Relaxed surfaces of LuRh2 (Fd-3m)

Miller indices refer to the conventional cell with roughly a = 7.4 Å. A slab's termination, or an adsorbate's site, needn't be the most stable one. Unless it was free, the lattice is the bulk crystal's, which may come from another functional.

A (100) slab (8 Lu and 16 Rh atoms), relaxed in RPBE:
24
Lattice="7.5327 0 0 0 7.5327 0 0 0 22.7727" pbc="T T F"
Lu 6.591 0.942 7.924
Rh 3.945 0.284 8.652
Rh 1.704 1.599 8.652
Rh 7.249 3.588 8.652
Rh 5.934 5.828 8.652
Lu 4.484 3.048 9.402
Lu 1.165 6.368 9.402
Rh 1.779 3.663 10.389
Rh 3.87 5.753 10.389
Rh 5.675 0.025 10.656
Rh 7.507 1.858 10.656
Lu 2.825 0.942 11.386
Lu 6.591 4.708 11.386
Rh 3.741 3.792 12.117
Rh 1.908 5.624 12.117
Rh 5.546 1.987 12.384
Rh 0.104 7.429 12.384
Lu 0.718 2.601 13.371
Lu 4.931 6.815 13.371
Rh 3.482 2.062 14.121
Rh 5.471 4.05 14.121
Rh 0.179 5.365 14.121
Rh 2.167 7.354 14.121
Lu 2.825 4.708 14.849

A (100) slab with N added as an adsorbate (8 Lu, 1 N and 16 Rh atoms), relaxed in RPBE with the first 13 atoms held:
25
Lattice="7.5327 0 0 0 7.5327 0 0 0 22.7727" pbc="T T F"
Lu 6.591 0.942 6.674
Rh 3.945 0.284 7.402
Rh 1.704 1.599 7.402
Rh 7.249 3.588 7.402
Rh 5.934 5.828 7.402
Lu 4.484 3.048 8.152
Lu 1.165 6.368 8.152
Rh 1.779 3.663 9.139
Rh 3.87 5.753 9.139
Rh 5.675 0.025 9.406
Rh 7.507 1.858 9.406
Lu 2.825 0.942 10.136
Lu 6.591 4.708 10.136
Rh 3.747 3.794 10.892
Rh 1.896 5.624 10.893
Rh 5.554 1.981 11.106
Rh 0.106 7.446 11.125
Lu 0.71 2.643 12.117
Lu 4.938 6.916 12.228
Rh 3.432 2.083 12.891
Rh 2.161 7.362 12.879
Rh 5.401 3.878 12.953
Rh 0.111 5.515 12.98
Lu 2.802 4.772 13.645
N 5.907 5.513 13.734

A (100) slab with O added as an adsorbate (8 Lu, 1 O and 16 Rh atoms), relaxed in RPBE with the first 13 atoms held:
25
Lattice="7.5327 0 0 0 7.5327 0 0 0 22.7727" pbc="T T F"
Lu 6.591 0.942 6.674
Rh 3.945 0.284 7.402
Rh 1.704 1.599 7.402
Rh 7.249 3.588 7.402
Rh 5.934 5.828 7.402
Lu 4.484 3.048 8.152
Lu 1.165 6.368 8.152
Rh 1.779 3.663 9.139
Rh 3.87 5.753 9.139
Rh 5.675 0.025 9.406
Rh 7.507 1.858 9.406
Lu 2.825 0.942 10.136
Lu 6.591 4.708 10.136
Rh 3.749 3.783 10.871
Rh 1.903 5.617 10.896
Rh 5.545 1.954 11.111
Rh 0.092 7.445 11.088
Lu 4.882 6.805 12.116
Lu 0.67 2.565 12.334
Rh 3.606 1.961 12.803
Rh 5.498 4.01 12.839
Rh 0.06 5.51 12.814
Rh 2.099 7.334 12.869
Lu 2.794 4.636 13.721
O 1.79 2.903 14.064

A (100) slab with O added as an adsorbate (8 Lu, 1 O and 16 Rh atoms), relaxed in RPBE with the first 13 atoms held:
25
Lattice="7.5327 0 0 0 7.5327 0 0 0 22.7727" pbc="T T F"
Lu 6.591 0.942 6.674
Rh 3.945 0.284 7.402
Rh 1.704 1.599 7.402
Rh 7.249 3.588 7.402
Rh 5.934 5.828 7.402
Lu 4.484 3.048 8.152
Lu 1.165 6.368 8.152
Rh 1.779 3.663 9.139
Rh 3.87 5.753 9.139
Rh 5.675 0.025 9.406
Rh 7.507 1.858 9.406
Lu 2.825 0.942 10.136
Lu 6.591 4.708 10.136
Rh 3.739 3.782 10.888
Rh 1.899 5.622 10.888
Rh 5.556 1.969 11.085
Rh 0.086 7.439 11.085
Lu 4.903 6.786 12.104
Lu 0.668 2.551 12.37
Rh 3.642 1.936 12.802
Rh 5.485 3.998 12.849
Rh 0.053 5.525 12.802
Rh 2.115 7.368 12.849
Lu 2.772 4.655 13.736
O 1.385 3.269 14.171
